Relaxed structures: Pnma SrH2(001) on P63/mmc MoSe2(0001)

3 cells of SrH2(001) on 8 of MoSe2(0001), with [100] along [11-20]; the film is strained by +4.8% and −0.2% in the plane and −0.8% along its normal. The learned potential PET-MAD placed the film on the substrate, for up to three pairs of terminations. DFT then relaxed up to 6 Å on each side of the interface, with the rest of the substrate held and the rest of the film rigid, and the same atoms of each slab alone.

The interface (60 H, 32 Mo, 64 Se and 30 Sr atoms), relaxed in r2SCAN+rVV10:
186
Lattice="6.6199 0 0 0 11.466 0 0 0 56" pbc="T T F"
Se 1.66 0.955 6.952
Se 4.97 0.955 6.952
Se 0.005 3.822 6.952
Se 3.315 3.822 6.952
Se 1.66 6.688 6.952
Se 4.97 6.688 6.952
Se 0.005 9.555 6.952
Se 3.315 9.555 6.952
Mo 0.003 1.91 8.606
Mo 3.313 1.91 8.606
Mo 1.658 4.777 8.606
Mo 4.968 4.777 8.606
Mo 0.003 7.643 8.606
Mo 3.313 7.643 8.606
Mo 1.658 10.51 8.606
Mo 4.968 10.51 8.606
Se 1.657 0.954 10.255
Se 4.967 0.954 10.255
Se 0.002 3.82 10.255
Se 3.312 3.82 10.255
Se 1.657 6.687 10.255
Se 4.967 6.687 10.255
Se 0.002 9.553 10.255
Se 3.312 9.553 10.255
Se 0 1.911 13.54
Se 3.31 1.911 13.54
Se 1.655 4.777 13.54
Se 4.965 4.777 13.54
Se 0 7.644 13.54
Se 3.31 7.644 13.54
Se 1.655 10.51 13.54
Se 4.965 10.51 13.54
Mo 1.655 0.956 15.2
Mo 4.965 0.956 15.2
Mo 0 3.822 15.2
Mo 3.31 3.822 15.2
Mo 1.655 6.688 15.2
Mo 4.965 6.688 15.2
Mo 0 9.555 15.2
Mo 3.31 9.555 15.2
Se 0 1.911 16.859
Se 3.31 1.911 16.859
Se 1.655 4.777 16.859
Se 4.965 4.777 16.859
Se 0 7.644 16.859
Se 3.31 7.644 16.859
Se 1.655 10.51 16.859
Se 4.965 10.51 16.859
Se 1.655 0.956 20.103
Se 4.965 0.956 20.103
Se 0 3.822 20.103
Se 3.31 3.822 20.103
Se 1.655 6.688 20.103
Se 4.965 6.688 20.103
Se 0 9.555 20.103
Se 3.31 9.555 20.103
Mo 0 1.911 21.762
Mo 3.31 1.911 21.762
Mo 1.655 4.777 21.762
Mo 4.965 4.777 21.762
Mo 0 7.644 21.762
Mo 3.31 7.644 21.762
Mo 1.655 10.51 21.762
Mo 4.965 10.51 21.762
Se 1.655 0.956 23.422
Se 4.965 0.956 23.422
Se 0 3.822 23.422
Se 3.31 3.822 23.422
Se 1.655 6.688 23.422
Se 4.965 6.688 23.422
Se 0 9.555 23.422
Se 3.31 9.555 23.422
Se 0.016 1.891 26.66
Se 3.317 1.898 26.668
Se 1.656 4.756 26.66
Se 4.969 4.759 26.667
Se 0.009 7.627 26.657
Se 3.305 7.622 26.662
Se 1.659 10.502 26.655
Se 4.973 10.49 26.662
Mo 1.661 0.935 28.327
Mo 4.984 0.943 28.311
Mo 0.011 3.796 28.318
Mo 3.306 3.814 28.323
Mo 1.649 6.656 28.323
Mo 4.973 6.68 28.31
Mo 0.019 9.536 28.316
Mo 3.301 9.541 28.311
Se 0.01 1.892 29.992
Se 3.33 1.893 29.967
Se 1.645 4.753 29.991
Se 4.979 4.77 29.971
Se 0.005 7.632 29.977
Se 3.304 7.63 29.957
Se 1.664 10.494 29.989
Se 4.971 10.482 29.955
H 2.815 5.513 32.674
H 2.81 9.296 32.69
H 2.735 1.652 32.871
H 0.11 3.579 32.992
Sr 4.243 3.564 33.015
H 0.103 11.225 33.016
H 0.155 7.389 33.104
Sr 4.325 7.394 33.051
Sr 4.254 11.231 33.069
H 5.041 1.68 34.222
H 5.054 5.458 34.214
H 5.059 9.321 34.227
Sr 0.853 1.67 34.425
Sr 0.902 5.475 34.401
Sr 0.902 9.315 34.405
H 2.81 3.61 35.031
H 2.844 7.396 35.032
H 2.807 11.184 35.062
H 6.1 3.567 35.975
H 6.082 7.393 35.969
H 6.085 11.232 35.964
Sr 4.153 1.667 36.474
Sr 4.168 5.486 36.471
Sr 4.166 9.306 36.479
H 1.659 1.665 36.742
H 1.657 5.489 36.738
H 1.653 9.303 36.74
H 3.535 3.575 37.779
H 3.535 7.397 37.779
H 3.535 11.219 37.779
Sr 1.034 3.574 38.08
Sr 1.034 7.396 38.08
Sr 1.034 11.218 38.08
H 5.719 1.664 38.53
H 5.719 5.486 38.53
H 5.719 9.308 38.53
H 2.405 1.665 39.604
H 2.405 5.487 39.604
H 2.405 9.309 39.604
Sr 4.344 3.576 40.057
Sr 4.344 7.398 40.057
Sr 4.344 11.22 40.057
H 0.226 3.573 40.357
H 0.226 7.395 40.357
H 0.226 11.217 40.357
H 4.974 1.663 41.391
H 4.974 5.485 41.391
H 4.974 9.307 41.391
Sr 0.855 1.661 41.694
Sr 0.855 5.483 41.694
Sr 0.855 9.305 41.694
H 2.795 3.572 42.147
H 2.795 7.394 42.147
H 2.795 11.216 42.147
H 6.104 3.571 43.218
H 6.104 7.393 43.218
H 6.104 11.215 43.218
Sr 4.167 1.661 43.671
Sr 4.167 5.483 43.671
Sr 4.167 9.305 43.671
H 1.665 1.662 43.972
H 1.665 5.484 43.972
H 1.665 9.306 43.972
H 3.537 3.573 44.997
H 3.537 7.395 44.997
H 3.537 11.217 44.997
Sr 1.029 3.572 45.264
Sr 1.029 7.394 45.264
Sr 1.029 11.216 45.264
H 5.729 1.66 45.716
H 5.729 5.482 45.716
H 5.729 9.304 45.716
H 2.38 1.658 46.721
H 2.38 5.48 46.721
H 2.38 9.302 46.721
Sr 4.306 3.567 47.349
Sr 4.306 7.389 47.349
Sr 4.306 11.211 47.349
H 0.137 3.568 47.483
H 0.137 7.39 47.483
H 0.137 11.212 47.483
Sr 0.912 1.657 48.693
H 5.097 1.658 48.666
Sr 0.912 5.479 48.693
H 5.097 5.48 48.666
Sr 0.912 9.301 48.693
H 5.097 9.302 48.666
H 2.328 3.571 49.09
H 2.328 7.393 49.09
H 2.328 11.215 49.09

The strained slab of Pnma SrH2(001) alone (60 H and 30 Sr atoms), relaxed in r2SCAN+rVV10:
90
Lattice="6.6199 0 0 0 11.466 0 0 0 30.24" pbc="T T F"
H 2.843 1.661 6.888
H 2.843 5.483 6.888
H 2.843 9.305 6.888
H 0.089 3.572 7.282
Sr 4.272 3.572 7.303
H 0.089 7.394 7.282
Sr 4.272 7.394 7.303
H 0.089 11.216 7.282
Sr 4.272 11.216 7.303
H 5.046 1.661 8.484
H 5.046 5.483 8.484
H 5.046 9.305 8.484
Sr 0.89 1.661 8.633
Sr 0.89 5.483 8.633
Sr 0.89 9.305 8.633
H 2.805 3.572 9.267
H 2.805 7.394 9.267
H 2.805 11.217 9.267
H 6.086 3.574 10.214
H 6.086 7.396 10.214
H 6.086 11.218 10.214
Sr 4.165 1.663 10.728
Sr 4.165 5.485 10.728
Sr 4.165 9.307 10.728
H 1.656 1.663 10.967
H 1.656 5.485 10.967
H 1.656 9.307 10.967
H 3.53 3.575 12.013
H 3.53 7.397 12.013
H 3.53 11.219 12.013
Sr 1.029 3.574 12.314
Sr 1.029 7.396 12.314
Sr 1.029 11.218 12.314
H 5.713 1.663 12.764
H 5.713 5.485 12.764
H 5.713 9.307 12.764
H 2.399 1.665 13.837
H 2.399 5.487 13.837
H 2.399 9.309 13.837
Sr 4.339 3.575 14.29
Sr 4.339 7.397 14.29
Sr 4.339 11.22 14.29
H 0.221 3.572 14.591
H 0.221 7.394 14.591
H 0.221 11.216 14.591
H 4.969 1.663 15.625
H 4.969 5.485 15.625
H 4.969 9.307 15.625
Sr 0.85 1.661 15.928
Sr 0.85 5.483 15.928
Sr 0.85 9.305 15.928
H 2.789 3.572 16.381
H 2.789 7.394 16.381
H 2.789 11.216 16.381
H 6.098 3.571 17.451
H 6.098 7.393 17.451
H 6.098 11.214 17.451
Sr 4.161 1.661 17.905
Sr 4.161 5.482 17.905
Sr 4.161 9.305 17.905
H 1.659 1.662 18.205
H 1.659 5.484 18.205
H 1.659 9.306 18.205
H 3.531 3.572 19.23
H 3.531 7.394 19.23
H 3.531 11.216 19.23
Sr 1.023 3.572 19.498
Sr 1.023 7.394 19.498
Sr 1.023 11.216 19.498
H 5.723 1.659 19.949
H 5.723 5.481 19.949
H 5.723 9.303 19.949
H 2.374 1.658 20.955
H 2.374 5.48 20.955
H 2.374 9.302 20.955
Sr 4.301 3.567 21.583
Sr 4.301 7.389 21.583
Sr 4.301 11.211 21.583
H 0.132 3.568 21.716
H 0.132 7.39 21.716
H 0.132 11.212 21.716
Sr 0.906 1.657 22.927
H 5.092 1.658 22.899
Sr 0.906 5.479 22.927
H 5.092 5.48 22.899
Sr 0.906 9.301 22.927
H 5.092 9.302 22.899
H 2.323 3.57 23.324
H 2.323 7.392 23.324
H 2.323 11.214 23.324
